Relaxed crystal structures

NaCaPO4 (Pnma), relaxed in r2SCAN:
{"group": "Pnma", "cell": {"a": 9.484, "b": 7.132, "c": 5.207}, "sites": [["Ca", "4a", 0, 0, 0], ["Na", "4c", 0.3486, 0.25, 0.9825], ["P", "4c", 0.1772, 0.25, 0.4931], ["O", "4c", 0.1273, 0.25, 0.7775], ["O", "4c", 0.3413, 0.25, 0.477], ["O", "8d", 0.1229, 0.0733, 0.3594]]}

NaCaPO4 (Pnma), relaxed in r2SCAN:
{"group": "Pnma", "cell": {"a": 11.147, "b": 6.573, "c": 5.028}, "sites": [["Na", "4a", 0, 0, 0], ["Ca", "4c", 0.2169, 0.25, 0.4894], ["P", "4c", 0.4007, 0.25, 0.9262], ["O", "4c", 0.0304, 0.25, 0.6791], ["O", "4c", 0.3959, 0.25, 0.2305], ["O", "8d", 0.1652, 0.5628, 0.3053]]}

NaLiCaBr4 (Pnma), relaxed in r2SCAN:
{"group": "Pnma", "cell": {"a": 14.488, "b": 8.239, "c": 6.862}, "sites": [["Na", "4a", 0, 0, 0], ["Ca", "4c", 0.2357, 0.25, 0.5036], ["Li", "4c", 0.413, 0.25, 0.9262], ["Br", "4c", 0.0706, 0.25, 0.7302], ["Br", "4c", 0.4058, 0.25, 0.2847], ["Br", "8d", 0.1689, 0.5127, 0.2548]]}

NaLiCaI4 (Pnma), relaxed in r2SCAN:
{"group": "Pnma", "cell": {"a": 15.72, "b": 8.954, "c": 7.462}, "sites": [["Na", "4a", 0, 0, 0], ["Ca", "4c", 0.2389, 0.25, 0.5055], ["Li", "4c", 0.4141, 0.25, 0.9203], ["I", "4c", 0.0744, 0.25, 0.7333], ["I", "4c", 0.4074, 0.25, 0.2833], ["I", "8d", 0.1692, 0.5086, 0.2537]]}

CaMgPO3N (Pnma), relaxed in r2SCAN:
{"group": "Pnma", "cell": {"a": 11.235, "b": 6.459, "c": 4.74}, "sites": [["Mg", "4a", 0, 0, 0], ["Ca", "4c", 0.2177, 0.25, 0.473], ["P", "4c", 0.4218, 0.25, 0.8956], ["N", "4c", 0.0482, 0.25, 0.7486], ["O", "4c", 0.4154, 0.25, 0.2234], ["O", "8d", 0.1508, 0.5581, 0.2768]]}

NaLiCaI4 (P4122), relaxed in r2SCAN:
{"group": "P4_122", "cell": {"a": 9.054, "c": 12.763}, "sites": [["Na", "4a", 0, 0.239, 0], ["Ca", "4b", 0.5, 0.2401, 0], ["Li", "4c", 0.2513, 0.2513, 0.375], ["I", "8d", 0.2547, 0.001, 0.0001], ["I", "8d", 0.2548, 0.4907, 0.9964]]}

NaLiCaI4 (P2/m), relaxed in r2SCAN:
{"group": "P2/m", "cell": {"a": 7.596, "b": 4.459, "c": 7.846, "beta": 109.81}, "sites": [["Ca", "1a", 0, 0, 0], ["Li", "1e", 0.5, 0.5, 0], ["Na", "1f", 0, 0.5, 0.5], ["I", "2n", 0.2544, 0.5, 0.2407], ["I", "2m", 0.2585, 0, 0.7637]]}
